Relaxed structures: In0.1875Ga0.8125As0.0625Sb0.9375/AlAs0.375Sb0.625 on GaSb(001)

Each layer is strained to the substrate's lattice, and an alloy is one quasirandom cell.

A superlattice of the two layers (Al24As12Ga20In4Sb36), relaxed in r2SCAN:
96
Lattice="8.6394 0 0 0 8.6394 0 0 0 36.1412" pbc="T T T"
Ga 4.273 0.005 0.719
Ga 0.029 4.239 0.738
Ga 4.292 4.312 0.657
In 0.04 0.084 0.759
Sb 6.448 4.298 2.212
Sb 6.381 0.005 2.325
Sb 2.193 4.307 2.261
Sb 2.255 8.634 2.428
Ga 6.416 2.186 3.822
Ga 6.446 6.439 3.799
Ga 2.214 2.215 3.86
Ga 2.195 6.406 3.879
Sb 8.629 2.256 5.292
Sb 8.612 6.364 5.334
Sb 4.322 2.185 5.44
Sb 4.35 6.44 5.44
In 0.027 0.009 6.922
Ga 4.311 0.003 6.939
Ga 4.406 4.301 7.014
Ga 8.563 4.287 6.989
As 6.474 4.232 8.399
Sb 6.4 0.094 8.514
Sb 2.178 4.319 8.494
Sb 2.253 8.634 8.605
Ga 6.446 2.302 9.974
In 6.446 6.352 9.979
Ga 2.197 2.2 10.089
Ga 2.203 6.438 10.097
Sb 8.608 2.275 11.52
Sb 4.354 2.215 11.641
Sb 0.059 6.379 11.603
Sb 4.274 6.454 11.731
Ga 4.343 0.035 13.197
In 8.605 0.027 13.17
Ga 0.003 4.307 13.21
Ga 4.321 4.31 13.264
Sb 2.233 0.02 14.779
Sb 2.147 4.301 14.759
Sb 6.495 4.323 14.797
Sb 6.398 0.001 14.866
Ga 2.157 2.167 16.302
Ga 2.176 6.473 16.276
Ga 6.478 2.18 16.378
Ga 6.465 6.462 16.389
Sb 0.043 2.158 17.886
Sb 4.274 2.18 17.864
Sb 0.054 6.485 17.866
Sb 4.267 6.463 17.896
Al 4.197 0.022 19.412
Al 0.132 4.327 19.439
Al 4.194 4.3 19.445
Al 0.129 8.635 19.446
Sb 6.466 0.012 20.842
Sb 6.475 4.307 20.848
As 2.179 0.014 20.89
As 2.17 4.307 20.901
Al 2.24 6.481 22.217
Al 2.17 2.158 22.271
Al 6.476 2.158 22.402
Al 6.373 6.481 22.352
As 0.029 2.158 23.666
As 4.293 2.159 23.667
Sb 0.019 6.481 23.735
As 4.276 6.479 23.684
Al 4.302 0.009 25.012
Al 4.302 4.309 25.013
Al 0.009 0.139 25.129
Al 0.01 4.18 25.129
Sb 2.193 0.043 26.622
Sb 6.44 0.041 26.63
Sb 2.195 4.275 26.626
Sb 6.439 4.277 26.633
Al 2.162 6.481 28.1
Al 2.277 2.156 28.224
Al 6.479 6.481 28.152
Al 6.347 2.156 28.269
Sb 0.026 2.16 29.685
As 4.278 2.15 29.688
Sb 0.036 6.48 29.693
Sb 4.288 6.487 29.681
Al 4.215 0.117 31.142
Al 4.212 4.201 31.106
Al 0.124 0.008 31.25
Al 0.121 4.312 31.251
As 2.207 0.038 32.64
Sb 6.453 0.04 32.628
As 2.227 4.285 32.612
Sb 6.427 4.283 32.6
Al 2.297 6.469 33.919
Al 2.19 2.176 34.029
Al 6.317 6.472 34.085
Al 6.464 2.174 34.203
Sb 0.03 6.395 35.349
As 0.048 2.253 35.388
As 4.281 2.147 35.469
As 4.262 6.489 35.467
